Relaxed structures from a DFT study of the reaction PH2* → PH* + H* (decomposition of an adsorbed fragment; the group's H moves to a surface Si atom that is two bonds from its site, and its P atom bonds to a surface Si atom that is bonded to its site) at the two atoms of one dimer (Si-PH2 and Si-H) on otherwise clean Si(001)-2×1, strained by +1.5% in its plane

They can include metastable forms and reference structures, such as a clean host or a free molecule. Learned potentials proposed many of the starting structures, and made any amorphous part.

A slab (H35PSi112), relaxed in r2SCAN+rVV10 with the first 64 atoms held:
148
Lattice="15.6054 0 0 0 15.6054 0 0 0 25" pbc="T T F"
H 1.951 0.807 6
H 5.852 0.807 6
H 9.753 0.807 6
H 13.655 0.807 6
H 1.951 3.094 6
H 5.852 3.094 6
H 9.753 3.094 6
H 13.655 3.094 6
H 1.951 4.708 6
H 5.852 4.708 6
H 9.753 4.708 6
H 13.655 4.708 6
H 1.951 6.996 6
H 5.852 6.996 6
H 9.753 6.996 6
H 13.655 6.996 6
H 1.951 8.61 6
H 5.852 8.61 6
H 9.753 8.61 6
H 13.655 8.61 6
H 1.951 10.897 6
H 5.852 10.897 6
H 9.753 10.897 6
H 13.655 10.897 6
H 1.951 12.511 6
H 5.852 12.511 6
H 9.753 12.511 6
H 13.655 12.511 6
H 1.951 14.798 6
H 5.852 14.798 6
H 9.753 14.798 6
H 13.655 14.798 6
Si 1.951 1.951 6.955
Si 5.852 1.951 6.955
Si 9.753 1.951 6.955
Si 13.655 1.951 6.955
Si 1.951 5.852 6.955
Si 5.852 5.852 6.955
Si 9.753 5.852 6.955
Si 13.655 5.852 6.955
Si 1.951 9.753 6.955
Si 5.852 9.753 6.955
Si 9.753 9.753 6.955
Si 13.655 9.753 6.955
Si 1.951 13.655 6.955
Si 5.852 13.655 6.955
Si 9.753 13.655 6.955
Si 13.655 13.655 6.955
Si 0 1.951 8.3
Si 3.901 1.951 8.3
Si 7.803 1.951 8.3
Si 11.704 1.951 8.3
Si 0 5.852 8.3
Si 3.901 5.852 8.3
Si 7.803 5.852 8.3
Si 11.704 5.852 8.3
Si 0 9.753 8.3
Si 3.901 9.753 8.3
Si 7.803 9.753 8.3
Si 11.704 9.753 8.3
Si 0 13.655 8.3
Si 3.901 13.655 8.3
Si 7.803 13.655 8.3
Si 11.704 13.655 8.3
Si 15.551 0 9.644
Si 3.94 3.895 9.625
Si 7.774 3.898 9.634
Si 11.767 3.883 9.617
Si 15.589 3.895 9.638
Si 3.937 7.809 9.623
Si 7.77 7.808 9.633
Si 11.766 7.822 9.619
Si 15.588 7.809 9.637
Si 15.551 11.704 9.642
Si 3.933 0.007 9.655
Si 7.774 0.006 9.663
Si 11.706 0.008 9.675
Si 3.928 11.697 9.653
Si 7.762 11.697 9.65
Si 11.711 11.695 9.666
Si 9.786 3.857 10.838
Si 9.781 7.853 10.838
Si 1.931 0.002 10.889
Si 1.971 3.898 10.888
Si 1.969 7.806 10.887
Si 1.928 11.702 10.89
Si 9.719 11.674 10.943
Si 9.725 0.026 10.98
Si 5.855 0.02 11.103
Si 5.845 3.889 11.056
Si 13.676 3.886 11.064
Si 5.841 7.816 11.052
Si 13.676 7.819 11.062
Si 5.849 11.684 11.096
Si 13.638 11.705 11.095
Si 13.637 15.601 11.099
Si 9.877 5.854 11.984
Si 1.947 1.951 12.206
Si 2.026 5.852 12.181
Si 1.941 9.753 12.207
Si 9.732 13.638 12.236
Si 1.888 13.655 12.186
Si 9.712 2.012 12.298
Si 9.707 9.712 12.268
Si 5.808 5.855 12.393
Si 13.678 5.852 12.413
Si 5.856 1.979 12.516
Si 13.655 1.958 12.492
Si 5.853 9.727 12.506
Si 13.638 9.746 12.488
Si 5.857 13.651 12.463
Si 13.661 13.651 12.505
Si 7.99 5.858 13.285
Si 11.614 5.86 13.59
Si 0.107 1.849 13.732
Si 11.599 2.002 13.749
Si 3.788 2.065 13.728
Si 0.118 5.852 13.65
Si 3.795 5.853 13.73
Si 3.786 9.639 13.723
Si 11.564 9.725 13.719
Si 0.094 9.854 13.728
Si 7.888 13.625 13.736
Si 11.582 13.616 13.71
Si 0.125 13.654 13.739
Si 3.79 13.654 13.665
Si 7.875 2.1 13.848
Si 7.877 9.627 13.826
Si 2.833 0.044 14.426
Si 1.078 3.865 14.424
Si 1.075 7.841 14.422
Si 2.831 11.658 14.425
Si 10.864 0.005 14.727
Si 8.571 0.034 14.767
Si 10.932 3.989 14.821
Si 8.55 7.499 14.838
Si 8.545 4.227 14.854
Si 10.948 7.735 14.854
Si 8.54 11.651 14.873
Si 10.945 11.673 14.919
Si 3.288 3.943 15.087
Si 3.287 7.764 15.085
Si 0.623 11.733 15.077
Si 0.625 15.572 15.083
H 6.625 5.868 16.152
H 11.466 7.662 16.252
H 11.456 11.676 16.32
P 8.006 5.872 16.52

A slab (H35PSi112), relaxed in r2SCAN+rVV10 with the first 64 atoms held:
148
Lattice="15.6054 0 0 0 15.6054 0 0 0 25" pbc="T T F"
H 1.951 0.807 6
H 5.852 0.807 6
H 9.753 0.807 6
H 13.655 0.807 6
H 1.951 3.094 6
H 5.852 3.094 6
H 9.753 3.094 6
H 13.655 3.094 6
H 1.951 4.708 6
H 5.852 4.708 6
H 9.753 4.708 6
H 13.655 4.708 6
H 1.951 6.996 6
H 5.852 6.996 6
H 9.753 6.996 6
H 13.655 6.996 6
H 1.951 8.61 6
H 5.852 8.61 6
H 9.753 8.61 6
H 13.655 8.61 6
H 1.951 10.897 6
H 5.852 10.897 6
H 9.753 10.897 6
H 13.655 10.897 6
H 1.951 12.511 6
H 5.852 12.511 6
H 9.753 12.511 6
H 13.655 12.511 6
H 1.951 14.798 6
H 5.852 14.798 6
H 9.753 14.798 6
H 13.655 14.798 6
Si 1.951 1.951 6.955
Si 5.852 1.951 6.955
Si 9.753 1.951 6.955
Si 13.655 1.951 6.955
Si 1.951 5.852 6.955
Si 5.852 5.852 6.955
Si 9.753 5.852 6.955
Si 13.655 5.852 6.955
Si 1.951 9.753 6.955
Si 5.852 9.753 6.955
Si 9.753 9.753 6.955
Si 13.655 9.753 6.955
Si 1.951 13.655 6.955
Si 5.852 13.655 6.955
Si 9.753 13.655 6.955
Si 13.655 13.655 6.955
Si 0 1.951 8.3
Si 3.901 1.951 8.3
Si 7.803 1.951 8.3
Si 11.704 1.951 8.3
Si 0 5.852 8.3
Si 3.901 5.852 8.3
Si 7.803 5.852 8.3
Si 11.704 5.852 8.3
Si 0 9.753 8.3
Si 3.901 9.753 8.3
Si 7.803 9.753 8.3
Si 11.704 9.753 8.3
Si 0 13.655 8.3
Si 3.901 13.655 8.3
Si 7.803 13.655 8.3
Si 11.704 13.655 8.3
Si 15.537 0 9.64
Si 3.955 3.892 9.623
Si 7.783 3.896 9.631
Si 11.785 3.886 9.619
Si 15.597 3.899 9.64
Si 3.913 7.811 9.633
Si 7.751 7.806 9.631
Si 11.751 7.82 9.618
Si 15.554 7.807 9.632
Si 3.963 11.701 9.647
Si 3.924 0.004 9.656
Si 7.747 0.007 9.658
Si 11.695 0.01 9.666
Si 7.784 11.699 9.657
Si 11.731 11.693 9.67
Si 15.574 11.703 9.652
Si 9.8 3.861 10.829
Si 9.76 7.844 10.828
Si 1.913 -0.001 10.88
Si 1.988 3.899 10.878
Si 1.923 7.805 10.879
Si 1.975 11.706 10.879
Si 9.704 0.036 10.951
Si 9.747 11.672 10.953
Si 5.836 0.012 11.118
Si 13.619 0 11.092
Si 5.86 3.874 11.054
Si 13.691 3.897 11.077
Si 5.821 7.822 11.059
Si 13.649 7.815 11.073
Si 5.881 11.697 11.108
Si 13.66 11.697 11.108
Si 9.881 5.853 11.985
Si 1.945 1.95 12.188
Si 1.973 5.852 12.183
Si 1.941 9.755 12.187
Si 1.941 13.655 12.189
Si 9.724 13.657 12.222
Si 9.695 2.01 12.272
Si 9.726 9.697 12.273
Si 5.823 5.845 12.378
Si 13.699 5.858 12.446
Si 5.861 1.973 12.53
Si 13.656 1.955 12.487
Si 5.849 9.736 12.514
Si 13.634 9.741 12.51
Si 5.843 13.655 12.503
Si 13.641 13.657 12.498
Si 7.998 5.836 13.291
Si 11.613 5.861 13.592
Si 0.117 1.845 13.722
Si 11.588 2.031 13.723
Si 3.775 2.06 13.717
Si 3.811 5.748 13.71
Si 0.138 5.955 13.702
Si 0.111 9.643 13.718
Si 3.772 9.862 13.714
Si 3.771 13.552 13.72
Si 11.567 13.571 13.73
Si 7.899 13.746 13.748
Si 0.108 13.758 13.721
Si 7.873 9.586 13.842
Si 11.555 9.75 13.756
Si 7.898 2.023 13.857
Si 2.895 0.004 14.446
Si 1.007 3.901 14.438
Si 2.911 7.799 14.433
Si 0.99 11.7 14.442
Si 10.667 0.012 14.466
Si 8.771 11.675 14.49
Si 8.53 4.184 14.845
Si 10.928 3.999 14.866
Si 8.574 7.466 14.851
Si 10.968 7.733 14.867
Si 10.992 11.675 15.041
Si 0.667 -0.002 15.142
Si 8.459 0.041 15.082
Si 3.236 3.907 15.136
Si 0.685 7.794 15.131
Si 3.217 11.705 15.141
H 6.627 5.846 16.15
H 11.452 4.052 16.262
H 11.471 7.634 16.27
P 8.007 5.835 16.521

A slab (H35PSi112), relaxed in r2SCAN+rVV10 with the first 64 atoms held:
148
Lattice="15.6054 0 0 0 15.6054 0 0 0 25" pbc="T T F"
H 1.951 0.807 6
H 5.852 0.807 6
H 9.753 0.807 6
H 13.655 0.807 6
H 1.951 3.094 6
H 5.852 3.094 6
H 9.753 3.094 6
H 13.655 3.094 6
H 1.951 4.708 6
H 5.852 4.708 6
H 9.753 4.708 6
H 13.655 4.708 6
H 1.951 6.996 6
H 5.852 6.996 6
H 9.753 6.996 6
H 13.655 6.996 6
H 1.951 8.61 6
H 5.852 8.61 6
H 9.753 8.61 6
H 13.655 8.61 6
H 1.951 10.897 6
H 5.852 10.897 6
H 9.753 10.897 6
H 13.655 10.897 6
H 1.951 12.511 6
H 5.852 12.511 6
H 9.753 12.511 6
H 13.655 12.511 6
H 1.951 14.798 6
H 5.852 14.798 6
H 9.753 14.798 6
H 13.655 14.798 6
Si 1.951 1.951 6.955
Si 5.852 1.951 6.955
Si 9.753 1.951 6.955
Si 13.655 1.951 6.955
Si 1.951 5.852 6.955
Si 5.852 5.852 6.955
Si 9.753 5.852 6.955
Si 13.655 5.852 6.955
Si 1.951 9.753 6.955
Si 5.852 9.753 6.955
Si 9.753 9.753 6.955
Si 13.655 9.753 6.955
Si 1.951 13.655 6.955
Si 5.852 13.655 6.955
Si 9.753 13.655 6.955
Si 13.655 13.655 6.955
Si 0 1.951 8.3
Si 3.901 1.951 8.3
Si 7.803 1.951 8.3
Si 11.704 1.951 8.3
Si 0 5.852 8.3
Si 3.901 5.852 8.3
Si 7.803 5.852 8.3
Si 11.704 5.852 8.3
Si 0 9.753 8.3
Si 3.901 9.753 8.3
Si 7.803 9.753 8.3
Si 11.704 9.753 8.3
Si 0 13.655 8.3
Si 3.901 13.655 8.3
Si 7.803 13.655 8.3
Si 11.704 13.655 8.3
Si 15.543 0.001 9.636
Si 3.956 3.891 9.621
Si 7.791 3.895 9.636
Si 11.779 3.885 9.624
Si 15.597 3.898 9.64
Si 3.915 7.811 9.627
Si 7.753 7.808 9.63
Si 11.75 7.82 9.62
Si 15.561 7.806 9.626
Si 3.963 11.701 9.645
Si 15.577 11.703 9.649
Si 3.93 0.004 9.654
Si 7.758 0.005 9.661
Si 11.688 0.01 9.676
Si 7.781 11.701 9.655
Si 11.724 11.693 9.671
Si 9.764 7.852 10.84
Si 1.919 -0.001 10.875
Si 1.989 3.898 10.877
Si 9.803 3.851 10.852
Si 1.927 7.804 10.875
Si 1.976 11.706 10.878
Si 9.705 0.026 10.988
Si 9.739 11.677 10.958
Si 5.842 0.009 11.115
Si 13.626 0.002 11.083
Si 5.861 3.872 11.052
Si 13.69 3.895 11.076
Si 5.818 7.828 11.052
Si 13.657 7.81 11.06
Si 5.876 11.699 11.105
Si 13.66 11.698 11.097
Si 9.872 5.853 11.988
Si 1.95 1.948 12.184
Si 1.974 5.852 12.18
Si 1.944 9.754 12.184
Si 1.946 13.656 12.187
Si 9.692 2.012 12.325
Si 9.696 9.711 12.274
Si 9.702 13.64 12.258
Si 5.815 5.849 12.362
Si 13.711 5.858 12.437
Si 5.861 1.97 12.525
Si 13.677 1.951 12.484
Si 5.854 9.736 12.508
Si 13.655 9.737 12.484
Si 5.85 13.654 12.502
Si 13.665 13.659 12.481
Si 7.979 5.853 13.283
Si 11.631 5.868 13.58
Si 0.129 1.843 13.723
Si 11.631 2.003 13.747
Si 3.779 2.056 13.714
Si 3.814 5.749 13.705
Si 0.143 5.955 13.702
Si 0.116 9.639 13.716
Si 11.581 9.708 13.706
Si 3.777 9.859 13.706
Si 3.778 13.552 13.714
Si 11.605 13.613 13.713
Si 0.119 13.76 13.72
Si 7.873 9.635 13.834
Si 7.892 13.696 13.757
Si 7.873 2.011 13.873
Si 2.901 0.002 14.445
Si 1.009 3.901 14.438
Si 2.915 7.8 14.428
Si 0.99 11.699 14.438
Si 10.685 0.013 14.527
Si 10.87 3.978 14.701
Si 8.497 4.187 14.831
Si 8.541 7.493 14.833
Si 10.87 11.67 14.764
Si 10.939 7.727 14.857
Si 8.483 11.681 14.914
Si 8.445 0.017 15.044
Si 3.24 3.907 15.127
Si 0.69 7.793 15.132
Si 3.217 11.703 15.126
Si 0.673 15.603 15.146
H 6.637 5.847 16.175
H 11.45 7.66 16.258
H 8.061 11.706 16.344
P 8.027 5.849 16.51

A slab (H35PSi112), relaxed in r2SCAN+rVV10 with the first 64 atoms held:
148
Lattice="15.6054 0 0 0 15.6054 0 0 0 25" pbc="T T F"
H 1.951 0.807 6
H 5.852 0.807 6
H 9.753 0.807 6
H 13.655 0.807 6
H 1.951 3.094 6
H 5.852 3.094 6
H 9.753 3.094 6
H 13.655 3.094 6
H 1.951 4.708 6
H 5.852 4.708 6
H 9.753 4.708 6
H 13.655 4.708 6
H 1.951 6.996 6
H 5.852 6.996 6
H 9.753 6.996 6
H 13.655 6.996 6
H 1.951 8.61 6
H 5.852 8.61 6
H 9.753 8.61 6
H 13.655 8.61 6
H 1.951 10.897 6
H 5.852 10.897 6
H 9.753 10.897 6
H 13.655 10.897 6
H 1.951 12.511 6
H 5.852 12.511 6
H 9.753 12.511 6
H 13.655 12.511 6
H 1.951 14.798 6
H 5.852 14.798 6
H 9.753 14.798 6
H 13.655 14.798 6
Si 1.951 1.951 6.955
Si 5.852 1.951 6.955
Si 9.753 1.951 6.955
Si 13.655 1.951 6.955
Si 1.951 5.852 6.955
Si 5.852 5.852 6.955
Si 9.753 5.852 6.955
Si 13.655 5.852 6.955
Si 1.951 9.753 6.955
Si 5.852 9.753 6.955
Si 9.753 9.753 6.955
Si 13.655 9.753 6.955
Si 1.951 13.655 6.955
Si 5.852 13.655 6.955
Si 9.753 13.655 6.955
Si 13.655 13.655 6.955
Si 0 1.951 8.3
Si 3.901 1.951 8.3
Si 7.803 1.951 8.3
Si 11.704 1.951 8.3
Si 0 5.852 8.3
Si 3.901 5.852 8.3
Si 7.803 5.852 8.3
Si 11.704 5.852 8.3
Si 0 9.753 8.3
Si 3.901 9.753 8.3
Si 7.803 9.753 8.3
Si 11.704 9.753 8.3
Si 0 13.655 8.3
Si 3.901 13.655 8.3
Si 7.803 13.655 8.3
Si 11.704 13.655 8.3
Si 15.54 0.002 9.639
Si 3.955 3.892 9.622
Si 7.788 3.896 9.632
Si 11.782 3.886 9.621
Si 15.595 3.898 9.641
Si 3.917 7.811 9.631
Si 7.758 7.809 9.636
Si 11.752 7.821 9.62
Si 15.56 7.806 9.629
Si 3.962 11.701 9.645
Si 15.575 11.703 9.649
Si 3.929 0.004 9.657
Si 7.755 0.004 9.663
Si 11.689 0.009 9.672
Si 7.777 11.7 9.65
Si 11.726 11.692 9.667
Si 9.801 3.858 10.839
Si 9.77 7.852 10.844
Si 1.917 0 10.877
Si 1.988 3.898 10.877
Si 1.927 7.804 10.876
Si 1.975 11.705 10.878
Si 9.737 11.67 10.942
Si 9.706 0.025 10.976
Si 5.841 0.01 11.12
Si 13.621 0.004 11.086
Si 5.861 3.876 11.052
Si 13.688 3.897 11.078
Si 5.822 7.827 11.057
Si 13.654 7.81 11.064
Si 5.875 11.698 11.103
Si 13.658 11.698 11.098
Si 9.877 5.852 11.991
Si 1.948 1.949 12.187
Si 1.974 5.852 12.181
Si 1.943 9.754 12.185
Si 9.706 13.635 12.231
Si 1.943 13.656 12.186
Si 9.698 2.011 12.297
Si 9.702 9.712 12.273
Si 5.821 5.849 12.37
Si 13.7 5.859 12.445
Si 5.862 1.975 12.527
Si 13.662 1.955 12.488
Si 5.856 9.739 12.512
Si 13.645 9.738 12.489
Si 5.85 13.651 12.501
Si 13.652 13.659 12.482
Si 7.989 5.852 13.291
Si 11.62 5.863 13.596
Si 0.12 1.847 13.721
Si 11.606 2.027 13.743
Si 3.778 2.059 13.715
Si 3.814 5.752 13.705
Si 0.139 5.953 13.699
Si 0.111 9.641 13.714
Si 11.571 9.718 13.72
Si 3.777 9.859 13.707
Si 3.776 13.554 13.712
Si 11.584 13.605 13.707
Si 7.903 13.668 13.749
Si 0.111 13.757 13.715
Si 7.879 9.644 13.836
Si 7.886 2.041 13.867
Si 2.901 0.004 14.443
Si 1.009 3.901 14.439
Si 2.913 7.801 14.429
Si 0.987 11.699 14.438
Si 10.675 0.019 14.488
Si 10.906 3.997 14.815
Si 8.544 7.503 14.836
Si 8.519 4.203 14.85
Si 10.942 7.733 14.859
Si 8.493 11.676 14.937
Si 10.896 11.669 14.86
Si 8.459 0.019 14.998
Si 3.24 3.909 15.128
Si 0.685 7.793 15.124
Si 3.214 11.705 15.123
Si 0.671 15.603 15.133
H 6.622 5.864 16.159
H 11.451 7.666 16.26
H 8.034 11.711 16.355
P 8.007 5.868 16.513

A slab (H35PSi112), relaxed in r2SCAN+rVV10 with the first 64 atoms held:
148
Lattice="15.6054 0 0 0 15.6054 0 0 0 25" pbc="T T F"
H 1.951 0.807 6
H 5.852 0.807 6
H 9.753 0.807 6
H 13.655 0.807 6
H 1.951 3.094 6
H 5.852 3.094 6
H 9.753 3.094 6
H 13.655 3.094 6
H 1.951 4.708 6
H 5.852 4.708 6
H 9.753 4.708 6
H 13.655 4.708 6
H 1.951 6.996 6
H 5.852 6.996 6
H 9.753 6.996 6
H 13.655 6.996 6
H 1.951 8.61 6
H 5.852 8.61 6
H 9.753 8.61 6
H 13.655 8.61 6
H 1.951 10.897 6
H 5.852 10.897 6
H 9.753 10.897 6
H 13.655 10.897 6
H 1.951 12.511 6
H 5.852 12.511 6
H 9.753 12.511 6
H 13.655 12.511 6
H 1.951 14.798 6
H 5.852 14.798 6
H 9.753 14.798 6
H 13.655 14.798 6
Si 1.951 1.951 6.955
Si 5.852 1.951 6.955
Si 9.753 1.951 6.955
Si 13.655 1.951 6.955
Si 1.951 5.852 6.955
Si 5.852 5.852 6.955
Si 9.753 5.852 6.955
Si 13.655 5.852 6.955
Si 1.951 9.753 6.955
Si 5.852 9.753 6.955
Si 9.753 9.753 6.955
Si 13.655 9.753 6.955
Si 1.951 13.655 6.955
Si 5.852 13.655 6.955
Si 9.753 13.655 6.955
Si 13.655 13.655 6.955
Si 0 1.951 8.3
Si 3.901 1.951 8.3
Si 7.803 1.951 8.3
Si 11.704 1.951 8.3
Si 0 5.852 8.3
Si 3.901 5.852 8.3
Si 7.803 5.852 8.3
Si 11.704 5.852 8.3
Si 0 9.753 8.3
Si 3.901 9.753 8.3
Si 7.803 9.753 8.3
Si 11.704 9.753 8.3
Si 0 13.655 8.3
Si 3.901 13.655 8.3
Si 7.803 13.655 8.3
Si 11.704 13.655 8.3
Si 15.538 0.005 9.637
Si 3.956 3.892 9.623
Si 7.793 3.892 9.64
Si 11.787 3.884 9.623
Si 15.595 3.899 9.644
Si 3.912 7.809 9.63
Si 7.755 7.81 9.634
Si 11.757 7.824 9.62
Si 15.557 7.805 9.63
Si 3.956 11.702 9.641
Si 7.771 11.701 9.647
Si 15.576 11.703 9.645
Si 3.924 0.005 9.656
Si 7.749 0.001 9.664
Si 11.689 0.004 9.678
Si 11.732 11.696 9.662
Si 9.811 3.845 10.847
Si 9.767 7.834 10.833
Si 1.914 0.005 10.879
Si 1.989 3.901 10.878
Si 1.924 7.801 10.879
Si 1.972 11.706 10.877
Si 9.737 11.673 10.928
Si 9.694 0.029 10.978
Si 5.835 0.024 11.118
Si 13.623 0.02 11.09
Si 5.862 3.877 11.052
Si 13.692 3.901 11.086
Si 5.82 7.814 11.054
Si 13.654 7.801 11.071
Si 5.87 11.701 11.096
Si 13.663 11.699 11.094
Si 9.899 5.845 11.993
Si 1.948 1.953 12.191
Si 1.972 5.851 12.189
Si 1.942 9.755 12.181
Si 9.739 13.623 12.237
Si 1.94 13.658 12.181
Si 9.711 1.991 12.318
Si 9.727 9.716 12.252
Si 5.833 5.843 12.382
Si 5.869 1.985 12.536
Si 13.647 1.965 12.506
Si 13.673 5.857 12.465
Si 5.832 9.738 12.488
Si 13.654 9.738 12.483
Si 5.817 13.658 12.487
Si 13.67 13.668 12.469
Si 8.011 5.83 13.287
Si 11.593 5.796 13.629
Si 0.116 1.856 13.72
Si 3.781 2.066 13.719
Si 3.818 5.747 13.71
Si 0.128 5.952 13.7
Si 0.115 9.642 13.715
Si 11.581 9.718 13.712
Si 3.769 9.859 13.707
Si 3.76 13.557 13.716
Si 11.616 13.65 13.7
Si 0.116 13.762 13.718
Si 11.609 2.12 13.794
Si 7.856 9.595 13.79
Si 7.85 13.741 13.761
Si 7.897 2.093 13.867
Si 2.899 0.014 14.445
Si 1.006 3.906 14.445
Si 2.915 7.795 14.43
Si 0.989 11.701 14.437
Si 10.741 0.084 14.482
Si 8.593 11.689 14.583
Si 8.57 7.484 14.829
Si 10.964 7.723 14.847
Si 8.643 4.218 14.863
Si 10.975 11.697 14.882
Si 8.493 0.067 14.999
Si 0.671 0.006 15.131
Si 3.237 3.911 15.136
Si 11.046 4.026 15.116
Si 0.688 7.792 15.121
Si 3.216 11.704 15.13
H 6.615 5.858 16.064
H 11.457 7.687 16.256
H 11.343 11.694 16.327
P 7.977 5.874 16.5

A slab (H35PSi112), relaxed in r2SCAN+rVV10 with the first 64 atoms held:
148
Lattice="15.6054 0 0 0 15.6054 0 0 0 25" pbc="T T F"
H 1.951 0.807 6
H 5.852 0.807 6
H 9.753 0.807 6
H 13.655 0.807 6
H 1.951 3.094 6
H 5.852 3.094 6
H 9.753 3.094 6
H 13.655 3.094 6
H 1.951 4.708 6
H 5.852 4.708 6
H 9.753 4.708 6
H 13.655 4.708 6
H 1.951 6.996 6
H 5.852 6.996 6
H 9.753 6.996 6
H 13.655 6.996 6
H 1.951 8.61 6
H 5.852 8.61 6
H 9.753 8.61 6
H 13.655 8.61 6
H 1.951 10.897 6
H 5.852 10.897 6
H 9.753 10.897 6
H 13.655 10.897 6
H 1.951 12.511 6
H 5.852 12.511 6
H 9.753 12.511 6
H 13.655 12.511 6
H 1.951 14.798 6
H 5.852 14.798 6
H 9.753 14.798 6
H 13.655 14.798 6
Si 1.951 1.951 6.955
Si 5.852 1.951 6.955
Si 9.753 1.951 6.955
Si 13.655 1.951 6.955
Si 1.951 5.852 6.955
Si 5.852 5.852 6.955
Si 9.753 5.852 6.955
Si 13.655 5.852 6.955
Si 1.951 9.753 6.955
Si 5.852 9.753 6.955
Si 9.753 9.753 6.955
Si 13.655 9.753 6.955
Si 1.951 13.655 6.955
Si 5.852 13.655 6.955
Si 9.753 13.655 6.955
Si 13.655 13.655 6.955
Si 0 1.951 8.3
Si 3.901 1.951 8.3
Si 7.803 1.951 8.3
Si 11.704 1.951 8.3
Si 0 5.852 8.3
Si 3.901 5.852 8.3
Si 7.803 5.852 8.3
Si 11.704 5.852 8.3
Si 0 9.753 8.3
Si 3.901 9.753 8.3
Si 7.803 9.753 8.3
Si 11.704 9.753 8.3
Si 0 13.655 8.3
Si 3.901 13.655 8.3
Si 7.803 13.655 8.3
Si 11.704 13.655 8.3
Si 15.541 0.002 9.639
Si 3.95 3.893 9.62
Si 7.784 3.897 9.63
Si 11.778 3.885 9.623
Si 15.592 3.898 9.642
Si 3.917 7.811 9.632
Si 7.759 7.809 9.637
Si 11.756 7.82 9.617
Si 15.561 7.806 9.627
Si 3.955 11.7 9.642
Si 7.772 11.699 9.648
Si 15.571 11.703 9.65
Si 3.93 0.004 9.658
Si 7.765 0.004 9.669
Si 11.696 0.009 9.671
Si 11.72 11.694 9.67
Si 9.793 3.858 10.839
Si 9.772 7.854 10.838
Si 1.917 0 10.879
Si 1.985 3.899 10.877
Si 1.927 7.804 10.878
Si 1.971 11.705 10.878
Si 9.727 11.675 10.944
Si 9.719 0.026 10.982
Si 5.856 3.88 11.045
Si 5.846 0.01 11.12
Si 13.626 0.003 11.089
Si 13.686 3.895 11.081
Si 5.824 7.826 11.06
Si 13.657 7.81 11.062
Si 5.869 11.693 11.096
Si 13.655 11.698 11.1
Si 9.879 5.855 11.985
Si 1.946 1.95 12.187
Si 1.973 5.851 12.183
Si 1.942 9.754 12.185
Si 9.728 13.638 12.238
Si 1.94 13.655 12.187
Si 9.712 2.013 12.299
Si 9.708 9.713 12.269
Si 5.822 5.847 12.373
Si 13.701 5.86 12.442
Si 5.852 1.982 12.519
Si 13.658 1.954 12.494
Si 5.851 9.741 12.511
Si 13.643 9.735 12.489
Si 5.834 13.642 12.492
Si 13.646 13.659 12.488
Si 7.993 5.855 13.289
Si 11.62 5.862 13.59
Si 0.119 1.848 13.721
Si 11.6 1.999 13.748
Si 3.774 2.062 13.716
Si 3.813 5.749 13.707
Si 0.138 5.954 13.7
Si 0.109 9.641 13.713
Si 11.568 9.719 13.718
Si 3.774 9.86 13.709
Si 3.769 13.549 13.716
Si 7.883 13.617 13.737
Si 11.578 13.619 13.713
Si 0.107 13.756 13.715
Si 7.875 2.099 13.849
Si 7.878 9.636 13.828
Si 2.903 0.003 14.443
Si 1.007 3.902 14.439
Si 2.913 7.8 14.429
Si 0.983 11.698 14.439
Si 10.868 0.007 14.739
Si 8.574 0.029 14.758
Si 10.939 3.989 14.819
Si 8.548 7.502 14.837
Si 8.552 4.224 14.856
Si 10.945 7.733 14.855
Si 8.548 11.653 14.883
Si 10.953 11.669 14.917
Si 3.237 3.91 15.132
Si 0.687 7.794 15.124
Si 3.21 11.702 15.13
Si 0.674 15.602 15.13
H 6.629 5.857 16.155
H 11.457 7.663 16.255
H 11.47 11.675 16.316
P 8.011 5.871 16.52
